Relaxed structures: amorphous Zr45Ni44P11

A learned potential made each cell by melting and quenching, and DFT then relaxed it at 0 K.

A cell of the glass, with its volume free (Ni43P10Zr44), relaxed in r2SCAN:
97
Lattice="11.601 0 0 0 11.601 0 0 0 11.601" pbc="T T T"
Ni 9.655 10.295 0.101
Zr 7.211 3.048 0.24
Ni 0.56 11.276 0.247
Ni 10.604 6.168 0.253
Ni 11.39 8.593 0.338
P 9.837 3.88 0.36
Ni 8.088 0.633 0.545
Ni 2.434 8.757 0.505
Zr 3.73 6.421 0.964
Ni 6.241 7.468 1.253
Ni 3.048 11.166 1.313
Ni 0.156 3.991 1.372
Ni 5.484 4.691 1.501
Zr 7.357 9.856 1.545
Zr 8.159 5.805 1.608
Ni 2.476 3.985 1.863
Zr 0.949 6.535 1.929
Zr 1.207 1.596 2.204
Zr 4.563 2.29 2.25
Zr 10.132 11.537 2.162
Zr 1.077 9.664 2.391
Ni 5.34 11.38 2.363
Zr 4.301 9.071 2.509
Zr 9.71 3.11 2.842
Ni 10.439 5.621 2.799
Zr 9.85 8.244 2.981
Zr 7.416 1.076 3.148
P 7.096 3.846 3.062
Ni 3.558 4.909 3.648
Zr 5.566 6.368 3.572
Ni 2.883 7.162 3.578
Ni 7.361 8.054 3.585
Ni 2.971 2.667 4.085
Ni 8.656 10.442 4.097
Zr 3.298 11.375 4.231
Ni 0.749 11.176 4.309
Zr 0.861 4.384 4.371
Ni 0.18 7.025 4.458
Ni 5.342 1.084 4.748
Zr 8.758 5.725 4.857
Ni 10.765 9.658 4.959
Zr 6.321 10.191 4.986
Zr 10.369 1.055 5.071
P 1.387 1.595 5.051
Ni 8.07 3.126 5.131
Zr 5.302 3.575 5.128
Ni 4.44 8.524 5.198
Zr 1.919 8.675 5.359
P 10.272 3.62 5.556
Ni 7.763 0.804 5.661
Ni 3.784 6.201 5.739
Ni 8.471 8.382 5.681
Ni 3.367 1.526 6.24
Ni 2.852 3.927 6.328
Zr 6.322 7.074 6.397
P 7.093 4.423 6.785
Zr 10.732 7.871 6.76
Ni 4.122 10.729 6.818
Zr 9.064 10.67 6.918
Zr 1.305 11.191 6.97
Ni 10.765 5.154 7.077
Zr 0.646 2.744 7.328
Zr 1.679 6.013 7.295
Zr 6.058 1.036 7.454
Ni 6.498 9.725 7.519
Zr 8.965 2.542 7.653
Zr 4.645 4.643 8.038
P 1.428 8.734 8.034
P 10.786 0.668 8.117
Zr 4.044 8.155 8.062
Zr 8.499 6.053 8.225
Ni 8.728 8.638 8.362
Zr 3.304 1.571 8.713
Ni 7.212 3.876 9.002
Ni 2.145 4.118 9.041
Ni 6.542 7.839 9.029
P 4.948 10.638 8.959
Ni 10.585 7.054 9.34
Ni 0.921 0.709 9.516
Zr 11.014 9.895 9.514
P 5.576 2.586 9.624
Zr 11.219 4.553 9.746
Ni 7.597 1.536 9.768
Ni 3.566 6.01 9.897
Zr 7.647 10.644 9.882
Zr 2.521 10.291 10.019
Zr 1.399 7.302 10.295
Ni 8.658 5.095 10.584
Zr 6.151 5.88 10.597
Zr 10.14 1.449 10.751
Zr 8.78 7.907 10.994
Zr 5.125 8.841 11.005
Ni 1.135 2.66 11.073
Zr 5.198 0.447 11.241
Zr 3.732 3.52 11.174
P 2.509 1.001 11.311
Ni 1.669 5.058 11.387

A cell of the glass, with its volume free (Ni44P12Zr45), relaxed in r2SCAN:
101
Lattice="11.746 0 0 0 11.746 0 0 0 11.746" pbc="T T T"
Zr 8.986 9.452 0.047
Zr 5.808 5.086 0.202
Ni 3.843 7.126 0.278
Zr 9.176 6.36 0.489
Ni 11.532 5.471 0.742
Zr 5.848 9.828 1.106
Zr 10.664 0.646 1.165
Zr 9.758 3.426 1.317
P 6.975 7.39 1.28
Ni 3.616 11.168 1.416
Zr 4.399 2.173 1.485
Ni 10.952 8.224 1.588
P 3.551 5.14 1.75
Ni 6.894 2.857 1.752
Zr 1.648 6.963 1.838
P 8.176 10.933 2.041
Ni 1.971 1.216 2.114
P 3.48 8.986 2.073
Zr 1.046 10.214 2.069
Ni 6.04 0.436 2.192
Zr 1.199 3.698 2.295
Ni 5.264 4.401 2.878
Zr 7.658 5.149 2.967
Zr 5.025 7.015 2.978
Ni 10.284 10.468 2.966
Zr 8.524 8.397 3.16
Zr 10.73 5.667 3.299
Zr 8.67 1.379 3.443
Ni 10.639 3.15 3.742
Zr 3.513 11.469 3.91
P 2.963 2.339 3.987
Zr 0.507 1.037 4.065
Ni 2.587 8.315 4.072
Ni 4.899 9.229 4.102
Ni 1.349 6.088 4.322
Zr 6.674 10.883 4.311
Zr 5.81 2.382 4.386
Zr 11.638 8.299 4.383
Zr 3.56 4.782 4.812
Ni 1.327 10.288 4.872
P 8.975 6.53 4.998
Ni 6.112 5.17 5.163
Ni 4.273 7.206 5.51
P 10.234 1.857 5.588
Zr 10.522 10.937 5.603
Zr 8.543 3.928 5.655
Zr 0.585 3.888 5.817
Zr 6.705 7.77 5.768
Ni 5.363 0.478 6.143
Ni 11.039 6.126 6.064
P 8.232 9.907 6.105
Ni 9.698 8.313 6.179
Zr 7.905 0.902 6.535
Zr 3.268 1.822 6.59
Zr 1.944 7.171 6.615
Zr 4.129 9.973 6.61
Ni 0.634 1.271 6.655
Ni 5.978 2.945 6.914
Ni 1.887 11.086 6.886
Ni 0.211 9.148 6.965
P 2.79 4.505 7.403
Ni 6.642 10.415 7.525
Ni 10.32 4.063 7.583
Zr 5.506 5.479 7.739
Zr 8.84 6.216 7.702
Ni 4.691 7.859 7.939
Ni 0.73 5.318 8.134
Zr 10.386 1.517 8.201
Ni 11.056 7.375 8.239
Ni 7.175 8.24 8.279
Ni 2.449 9.017 8.53
Zr 9.376 9.621 8.547
Zr 5.632 0.691 8.744
Ni 4.224 3.483 8.798
Zr 7.64 3.12 8.913
Zr 1.406 2.791 8.957
Zr 0.629 10.765 9.005
Ni 3.111 11.65 9.008
Ni 8.175 0.411 9.143
Ni 4.802 9.845 9.252
Zr 3.014 6.592 9.508
Ni 9.096 7.405 9.934
Zr 10.417 4.588 9.987
P 7.609 5.579 9.975
P 3.724 1.83 10.137
Ni 6.909 10.304 10.172
Ni 11.643 1.077 10.371
Zr 6.107 7.781 10.414
P 9.893 11.499 10.448
Ni 1.031 5.374 10.563
Zr 0.018 7.792 10.645
Ni 9.57 2.109 10.708
Ni 5.639 2.693 10.864
Zr 3.036 9.474 11.059
Ni 4.856 0.043 11.17
Zr 2.88 4.029 11.317
Ni 7.926 3.83 11.384
Zr 1.964 0.651 11.519
Ni 11.681 10.32 11.477
Ni 0.248 3.106 11.613
Zr 7.494 0.97 11.722

A cell of the glass, with its volume free (Ni43P10Zr44), relaxed in r2SCAN:
97
Lattice="11.6149 0 0 0 11.6149 0 0 0 11.6149" pbc="T T T"
Ni 4.044 1.23 0.212
P 1.536 6.034 0.159
Zr 10.476 6.963 0.278
Zr 2.216 10.87 0.393
P 0.201 1.021 0.635
Ni 3.597 6.94 0.72
Zr 0.403 3.73 0.917
P 7.293 3.034 1.176
P 7.369 10.639 1.219
Ni 8.418 8.749 1.295
Zr 5.742 5.602 1.404
Ni 2.244 2.145 1.487
Zr 10.26 10.597 1.555
P 3.797 8.884 1.789
P 8.076 6.732 1.885
Zr 1.273 8.152 1.883
Zr 4.756 2.69 2.138
Ni 6.012 8.253 2.248
Zr 9.298 4.382 2.314
Ni 10.504 1.778 2.388
Zr 4.889 11.221 2.391
Zr 2.717 5.047 2.658
P 0.111 5.84 2.749
Zr 7.791 1.098 2.864
Ni 4.139 7.019 3.102
Zr 1.14 0.467 3.167
Ni 7.122 3.642 3.408
Ni 2.552 9.983 3.357
Zr 10.013 7.621 3.597
Zr 7.539 9.582 3.688
Ni 0.137 9.555 3.782
Ni 2.8 2.463 3.87
Ni 5 4.584 4.019
Zr 0.411 3.763 4.336
Zr 6.825 6.35 4.347
Ni 9.45 2.387 4.435
Ni 5.445 1.987 4.571
Zr 4.486 8.996 4.699
Ni 9.094 4.94 4.85
Zr 9.94 11.112 4.757
Zr 1.504 7.195 4.862
Ni 5.895 11.223 4.858
Ni 0.053 1.34 5.253
Zr 3.501 0.439 5.446
Ni 3.886 6.374 5.354
Ni 7.747 0.765 5.473
Ni 8.355 7.906 5.6
Zr 7.287 3.363 5.943
Zr 3.653 3.698 5.962
Ni 10.775 8.617 5.963
P 10.191 3.45 6.185
Zr 0.983 10.297 6.172
Ni 5.667 5.39 6.517
Ni 5.781 7.827 6.529
Zr 10.59 6.117 6.595
Ni 1.521 5.036 6.674
Ni 3.153 8.721 6.809
Zr 7.629 10.041 6.907
Ni 5.015 10.232 7.012
Ni 7.984 5.889 7.112
Zr 9.398 1.212 7.357
Zr 0.816 2.409 7.37
Ni 1.315 7.382 7.395
Zr 5.94 0.963 7.675
Ni 10.129 10.407 7.691
P 3.341 1.742 7.774
Ni 9.152 8.104 7.787
Zr 3.602 6.418 7.996
Zr 9.349 4.03 8.534
Zr 2.809 10.871 8.453
Ni 2.872 3.826 8.565
Zr 5.755 4.275 8.712
Zr 6.839 7.396 8.786
Zr 11.346 8.392 8.818
Ni 4.568 8.754 8.88
Ni 6.403 10.282 9.16
Ni 8.427 0.171 9.321
Ni 7.464 2.476 9.263
Zr 0.762 5.257 9.336
Ni 9.471 6.476 9.454
Ni 4.572 2.053 9.603
Ni 11.299 2.648 9.757
Zr 11.354 11.472 9.78
Zr 2.035 1.863 10.311
Zr 8.731 9.521 10.318
Zr 2.424 8.096 10.363
Ni 4.259 10.968 10.369
Ni 5.204 6.343 10.457
Ni 10.301 4.547 10.942
Zr 7.877 4.905 10.994
Zr 6.469 0.714 11.112
Zr 3.485 4.428 11.099
Ni 5.818 3.267 11.187
Ni 7.448 7.269 11.329
P 0.055 9.275 11.328
Zr 9.397 1.975 11.374
Zr 5.541 8.985 11.357

A cell of the glass, with its volume free (Ni45P12Zr46), relaxed in r2SCAN:
103
Lattice="11.8003 0 0 0 11.8003 0 0 0 11.8003" pbc="T T T"
P 5.369 7.276 0.093
Zr 4.547 4.677 0.239
Ni 11.325 10.12 0.341
Ni 9.298 6.784 0.402
Ni 11.234 0.549 0.909
Ni 3.951 1.592 0.877
Ni 3.754 11.007 0.901
P 7.308 4.118 1.134
Ni 6.113 0.221 1.305
Zr 11.656 7.558 1.38
Ni 1.636 9.614 1.415
Zr 8.933 2.006 1.503
Zr 3.346 7.517 1.685
Zr 5.729 9.541 1.769
Ni 11.793 2.623 1.997
Zr 1.688 4.88 1.993
Zr 9.254 9.558 1.992
Zr 10.113 4.697 2.11
Zr 6.724 6.428 2.151
Zr 1.767 0.297 2.312
Ni 2.811 2.731 2.72
Zr 5.453 2.784 2.737
P 9.205 7.089 2.723
Ni 9.916 0.157 2.832
Ni 4.267 5.201 2.86
Ni 3.409 9.86 2.961
Ni 11.631 10.221 2.967
Ni 4.493 0.35 3.119
Ni 7.784 3.802 3.423
Zr 7.34 11.724 3.624
P 0.171 6.085 3.814
Ni 4.709 7.695 3.973
Zr 1.502 8.482 4.047
Ni 11.784 0.837 4.15
Ni 10.571 8.102 4.214
Zr 7.491 8.561 4.288
Zr 0.637 3.436 4.368
Zr 9.585 2.313 4.542
Ni 3.802 3.539 4.875
Zr 2.864 5.912 4.883
Ni 1.546 10.902 4.874
Zr 6.054 5.187 5.01
Zr 9.362 5.629 5.045
Zr 2.885 1.195 5.093
Zr 4.475 10.178 5.121
Zr 10.048 10.657 5.125
Zr 5.92 1.818 5.685
Ni 7.807 3.668 5.945
Ni 0.158 9.21 6.102
P 8.278 0.751 6.198
P 7.525 7.164 6.342
P 10.947 3.783 6.512
Zr 0.231 6.375 6.461
Ni 2.454 8.259 6.504
Ni 1.673 4.031 6.624
Zr 7.265 10.18 6.651
Zr 0.007 1.197 6.761
Zr 4.978 7.531 6.82
Ni 4.23 4.935 6.852
P 4.417 0.176 7.212
Zr 9.79 8.109 7.217
Ni 5.977 3.486 7.55
Zr 2.023 10.713 7.623
P 11.122 10.44 7.818
Zr 3.416 2.667 7.951
Zr 9.022 2.72 7.995
Ni 9.345 11.778 7.987
Ni 10.019 5.226 8.072
Zr 7.218 5.565 8.311
Zr 2.55 6.165 8.345
Ni 7.44 8.283 8.394
Ni 0.673 8.4 8.357
Zr 6.484 1.008 8.698
Zr 5.315 9.88 8.681
Ni 3.227 8.643 8.82
P 1.549 1.237 9.012
Zr 0.233 3.574 9.012
Ni 4.718 4.87 9.298
Ni 5.434 7.28 9.443
Ni 7.84 10.599 9.441
Ni 6.728 3.509 9.764
Ni 9.005 6.826 9.771
Zr 11.479 6.491 9.918
Zr 11.174 0.413 10.022
Zr 10.218 9.237 10.091
Zr 3.652 0.094 10.24
Ni 8.722 1.61 10.269
Ni 4.172 2.723 10.373
Ni 2.323 4.62 10.478
Ni 3.533 6.907 10.707
Zr 9.093 4.347 10.826
Zr 1.681 8.968 10.788
Zr 7.419 8.448 10.996
P 6.04 10.956 11.024
Ni 6.865 5.717 11.126
Ni 4.498 9.207 11.091
Ni 10.808 2.586 11.436
Zr 6.336 2.024 11.567
Zr 1.709 2.383 11.613
Ni 1.485 11.526 11.551
Ni 0.006 4.691 11.745
P 1.683 6.376 11.668
Zr 8.545 11.414 11.775

A cell of the glass, with its volume free (Ni43P10Zr44), relaxed in r2SCAN:
97
Lattice="11.6115 0 0 0 11.6115 0 0 0 11.6115" pbc="T T T"
Zr 6.064 4.417 0.028
Ni 10.368 8.144 0.224
Ni 1.329 1.8 0.299
Zr 11.212 4.158 0.386
Zr 8.468 6.448 0.547
Zr 8.364 9.869 0.472
Ni 5.753 6.878 0.765
Zr 3.148 5.902 0.978
Ni 5.884 9.559 0.955
Ni 3.611 1.105 1.233
Zr 6.481 0.901 1.511
Zr 8.647 3.112 1.586
P 2.301 8.465 1.571
P 9.165 0.307 1.842
Zr 11.488 9.737 1.885
Ni 4.769 3.356 2.012
Zr 0.244 6.6 2.07
Zr 2.165 3.204 2.24
Ni 1.651 0.18 2.286
Ni 6.723 5.23 2.394
Ni 4.294 7.926 2.497
Ni 9.481 8.085 2.545
Zr 4.086 10.441 2.68
Zr 11.22 1.418 2.81
Zr 6.937 8.075 2.942
P 11.243 4.115 3.106
Ni 6.645 10.611 3.267
Ni 4.826 1.26 3.393
Zr 9.054 5.617 3.467
Ni 8.034 1.251 3.597
Zr 4.32 5.674 3.742
Ni 1.894 5.155 3.953
Zr 9.27 10.354 4.032
Zr 6.488 3.252 4.119
Ni 0.621 10.523 4.115
Ni 3.766 3.231 4.32
Zr 1.991 8.109 4.341
Ni 10.967 8.22 4.491
Zr 2.482 0.879 4.674
Ni 0.773 2.947 4.709
P 6.748 6.059 4.692
Zr 9.634 2.864 5.078
Ni 11.028 0.602 5.346
Zr 11.521 5.693 5.449
Zr 5.146 8.183 5.397
Zr 5.817 0.002 5.554
P 3.516 10.29 5.626
Ni 7.352 9.672 5.725
Ni 8.557 0.448 5.863
Zr 8.681 7.632 5.957
P 4.742 2.388 6.148
Ni 8.057 4.896 6.147
Ni 2.728 6.327 6.237
Zr 2.534 3.799 6.493
Ni 9.896 10.191 6.512
Zr 5.415 5.065 6.741
P 0.003 3.311 6.825
Ni 0.505 7.651 6.811
Zr 0.814 10.231 6.786
Ni 1.103 1.428 6.852
Ni 2.869 8.656 6.891
Zr 7.35 2.341 7.094
Zr 3.256 0.412 7.864
Zr 10.309 1.027 7.97
Ni 0.676 5.286 7.95
Ni 4.414 7.018 8.002
Ni 10.194 8.29 7.965
Zr 9.65 4.243 8.066
Zr 5.098 9.462 8.061
Ni 8.606 6.446 8.226
P 5.989 0.449 8.324
Zr 8.082 10.378 8.339
Ni 7.047 4.305 8.682
Ni 2.982 4.851 8.739
Zr 2.027 7.328 8.884
Zr 4.722 2.936 9.028
Ni 0.97 0.255 9.23
Ni 2.562 9.889 9.23
Zr 1.11 2.946 9.37
Zr 6.526 6.727 9.477
Zr 11.167 9.685 9.807
Zr 10.813 6.556 9.863
Ni 8.722 8.252 9.945
Zr 7.615 1.84 10.134
P 10.045 2.773 10.118
Ni 4.28 5.842 10.33
P 6.589 9.17 10.266
Ni 3.039 1.357 10.39
Ni 8.632 4.477 10.584
Ni 1.466 5.428 10.713
Zr 5.106 11.339 10.653
Zr 4.089 8.378 11.032
Ni 3.129 3.636 11.194
Ni 1.171 8.026 11.309
Zr 10.75 0.73 11.387
Ni 5.09 2.174 11.411
Zr 2.04 10.807 11.535

A cell of the glass, with its volume free (Ni45P12Zr46), relaxed in r2SCAN:
103
Lattice="11.8281 0 0 0 11.8281 0 0 0 11.8281" pbc="T T T"
P 8.64 1.384 0.05
Zr 4.865 8.746 0.238
P 0.439 2.148 0.432
Ni 11.148 4.43 0.503
Zr 8.082 4.317 0.61
Ni 3.707 6.325 0.592
Ni 8.137 8.025 0.641
Zr 2.66 0.47 0.735
P 3.766 3.012 0.714
Zr 7.788 10.608 0.661
Zr 6.023 1.745 0.791
Ni 6.201 6.502 0.918
Ni 10.317 9.328 1.044
Zr 1.278 7.68 1.126
Zr 10.188 6.745 1.167
Ni 0.679 10.215 1.413
P 2.866 9.762 1.545
Ni 8.06 0.934 2.211
Zr 10.209 2.316 2.198
Ni 6.538 8.711 2.225
Ni 0.532 0.692 2.31
P 2.481 5.685 2.298
Ni 0.314 5.469 2.514
Ni 3.95 1.765 2.597
Zr 5.024 4.44 2.594
Ni 9.773 4.765 2.605
Zr 1.696 3.192 2.722
Zr 5.018 10.896 2.658
Zr 4.142 7.723 2.913
Ni 8.859 8.669 2.89
Ni 7.682 3.412 3.141
Zr 7.579 6.257 3.13
Ni 11.34 8.564 3.118
Zr 10.292 11.129 3.146
Ni 7.52 10.678 3.477
Ni 1.483 7.218 3.876
Zr 1.703 9.85 3.903
Zr 6.04 1.683 3.998
Ni 11.295 3.741 4.183
P 0.145 1.543 4.312
Ni 3.003 5.383 4.381
Ni 8.266 0.782 4.549
Zr 10.864 6.374 4.578
Zr 2.772 0.795 4.706
Ni 3.85 3.153 4.666
Ni 9.045 4.584 4.834
P 5.245 6.177 4.754
Zr 6.485 8.646 4.819
Ni 4.07 10.128 5.054
Zr 9.697 9.14 5.218
Zr 6.802 4.125 5.711
Ni 8.249 6.883 5.689
Ni 0.429 8.615 5.706
Zr 9.792 2.184 5.817
Zr 3.168 7.643 5.926
Zr 1.423 3.699 5.99
Zr 6.239 11.381 6.203
Ni 4.261 4.885 6.337
Ni 1.013 6.208 6.435
Ni 9.062 11.308 6.365
Zr 0.02 11.569 6.429
Ni 10.771 4.553 6.528
Ni 7.233 1.757 6.981
Zr 4.46 2.309 6.994
P 5.097 9.13 6.986
Ni 10.549 7.19 7.124
P 1.923 1.409 7.262
Zr 2.961 10.804 7.516
Zr 5.847 6.667 7.615
Zr 8.087 8.826 7.639
Ni 10.67 9.564 7.593
Ni 11.536 2.353 7.874
Zr 8.773 5.586 7.853
Ni 9.229 3.042 8.176
Zr 0.954 8.043 8.234
Ni 5.887 4.143 8.274
Ni 7.445 11.445 8.446
Zr 3.187 5.407 8.573
Ni 3.551 8.259 8.564
Ni 5.227 0.49 8.682
Ni 1.93 3.209 8.69
Zr 0.02 5.027 8.749
Zr 9.788 0.185 8.795
P 0.112 10.488 9.21
Zr 5.582 9.891 9.426
Zr 7.146 2.045 9.652
Zr 1.06 1.051 9.769
Ni 7.786 4.472 9.831
Zr 3.982 2.341 10.043
P 8.134 9.866 9.988
P 3.494 11.675 10.026
Ni 4.785 7.063 10.225
Zr 7.411 7.134 10.332
Zr 10.369 8.559 10.287
Ni 2.37 7.065 10.396
Zr 10.322 2.869 10.511
Ni 9.754 5.617 10.543
Zr 2.12 9.658 10.667
Ni 0.123 6.513 10.884
Zr 5.373 4.68 11.065
Zr 1.835 4.373 11.425
Ni 5.123 11.446 11.516
Zr 10.946 11.618 11.8
